Relaxed surfaces of BaLaSbSe (R3m)

Miller indices refer to the conventional cell with roughly a = 4.6 Å, c = 22.8 Å. A slab's termination, or an adsorbate's site, needn't be the most stable one. Unless it was free, the lattice is the bulk crystal's, which may come from another functional.

A (10-14) slab (5 Ba, 5 La, 5 Sb and 5 Se atoms), relaxed in r2SCAN with the first 4 atoms held:
20
Lattice="4.6588 0 0 0 9.4069 0 0 0 29.2537" pbc="T T F"
Sb 0 0.287 14.52
La 2.329 2.496 14.619
Se 0 4.682 14.734
Ba 2.329 7.142 14.659
Sb 0 5.098 7.838
Ba 2.329 2.551 7.988
La 2.329 7.273 8.144
Se 0 0.089 8.203
La 0 0.204 11.278
Ba 0 4.82 11.299
Sb 2.329 7.387 11.275
Se 2.329 2.381 11.415
Ba 0 0.061 17.933
Sb 2.329 2.594 17.871
La 0 4.768 17.939
Se 2.329 6.976 18.031
La 2.329 7.127 21.006
Sb 0 4.956 21.21
Se 0 9.23 21.23
Ba 2.329 2.366 21.291

A (11-20) slab (7 Ba, 7 La, 7 Sb and 7 Se atoms), relaxed in r2SCAN:
28
Lattice="8.0692 0 0 2.6897 7.7169 0 0 0 29.7763" pbc="T T F"
Sb 2.811 2.324 7.738
Ba 8.014 0.025 7.876
Se 7.932 5.676 8.137
La 5.397 4.031 8.22
La 9.443 3.958 10.095
Ba 3.991 0.109 10.155
Sb 6.773 2.129 10.216
Se 4.01 5.763 10.193
Ba 0.007 0.017 12.582
Sb 2.695 2.242 12.566
La 5.405 3.955 12.605
Se 8.055 5.695 12.573
Ba 4.034 0.042 14.888
Sb 6.735 2.195 14.888
La 9.415 3.99 14.888
Se 4.068 5.678 14.888
Ba 0.007 0.017 17.195
Sb 2.695 2.242 17.211
La 5.405 3.955 17.172
Se 8.055 5.695 17.203
Ba 3.991 0.109 19.622
Sb 6.773 2.129 19.56
Se 4.01 5.763 19.583
La 9.443 3.958 19.682
La 5.397 4.031 21.557
Se 7.932 5.676 21.639
Ba 8.014 0.025 21.9
Sb 2.811 2.324 22.038

A (10-17) slab (12 Ba, 12 La, 12 Sb and 12 Se atoms), relaxed in r2SCAN with the first 22 atoms held:
48
Lattice="9.3175 0 0 -2.3294 12.1727 0 0 0 31.1464" pbc="T T F"
Ba 0 0.033 12.274
Ba 4.659 0.033 12.274
Se 0 9.859 13.015
Se 4.659 9.859 13.015
La 2.329 7.723 13.499
La 6.988 7.723 13.499
Sb 0 5.571 14.004
Sb 4.659 5.571 14.004
Ba 2.329 3.153 14.832
Ba 6.988 3.153 14.832
Se 0 0.807 15.573
Se 4.659 0.807 15.573
La 0 10.844 16.057
La 4.659 10.844 16.057
Sb 2.329 8.691 16.562
Sb 6.988 8.691 16.562
Ba 0 6.274 17.389
Ba 4.659 6.274 17.389
Se 2.329 3.927 18.131
Se 6.988 3.927 18.131
La 0 1.791 18.615
La 4.659 1.791 18.615
Se -0.004 3.304 8.079
La 2.137 1.327 8.558
La 7.183 1.318 8.557
Sb 2.325 11.528 8.781
Sb 6.995 11.296 8.891
Ba 0.047 9.016 9.711
Ba 4.611 9.044 9.721
Se 2.36 6.769 10.516
Se 6.955 6.79 10.517
La -0.007 4.623 10.805
La 4.667 4.749 11.074
Sb 2.373 2.501 11.446
Sb 6.945 2.492 11.445
Sb -0.019 11.822 19.15
Sb 4.678 11.829 19.154
Ba 6.983 9.325 19.884
Ba 2.335 9.398 20.198
Se -0.036 6.956 20.568
Se 4.698 6.951 20.556
La 7.007 4.936 20.943
La 2.308 4.956 20.945
Sb 0.011 2.896 21.701
Sb 4.647 2.977 21.665
Ba 2.474 0.577 22.504
Ba 6.842 0.59 22.504
Se 2.336 10.687 23.038

A (21-34) slab (7 Ba, 7 La, 7 Sb and 7 Se atoms), relaxed in r2SCAN with the first 12 atoms held:
28
Lattice="8.1722 0 0 2.6559 12.0364 0 0 0 24.7433" pbc="T T F"
Sb 2.986 4.751 10.849
La 4.201 1.778 10.894
Ba 9.549 7.811 10.911
Se 8.046 10.847 10.945
Sb 4.314 8.966 12.324
Se 6.718 3.026 12.419
La 5.528 5.993 12.368
Ba 2.705 12.026 12.386
Sb 2.986 1.144 13.798
La 6.856 10.208 13.843
Ba 1.377 4.204 13.86
Se 8.046 7.241 13.894
Sb 3.062 8.245 7.856
Ba 9.646 11.438 8.022
Se 5.537 2.585 8.248
La 4.463 5.466 8.242
Sb 1.671 0.534 9.311
Ba 8.265 3.584 9.437
La 5.405 9.578 9.512
Se 6.737 6.622 9.64
La 5.656 2.405 15.098
Se 9.465 11.582 15.238
Sb 4.233 5.298 15.297
Ba 2.769 8.49 15.379
La 6.736 6.527 16.475
Se 7.876 3.634 16.623
Ba 1.31 0.56 16.717
Sb 5.719 9.488 16.767
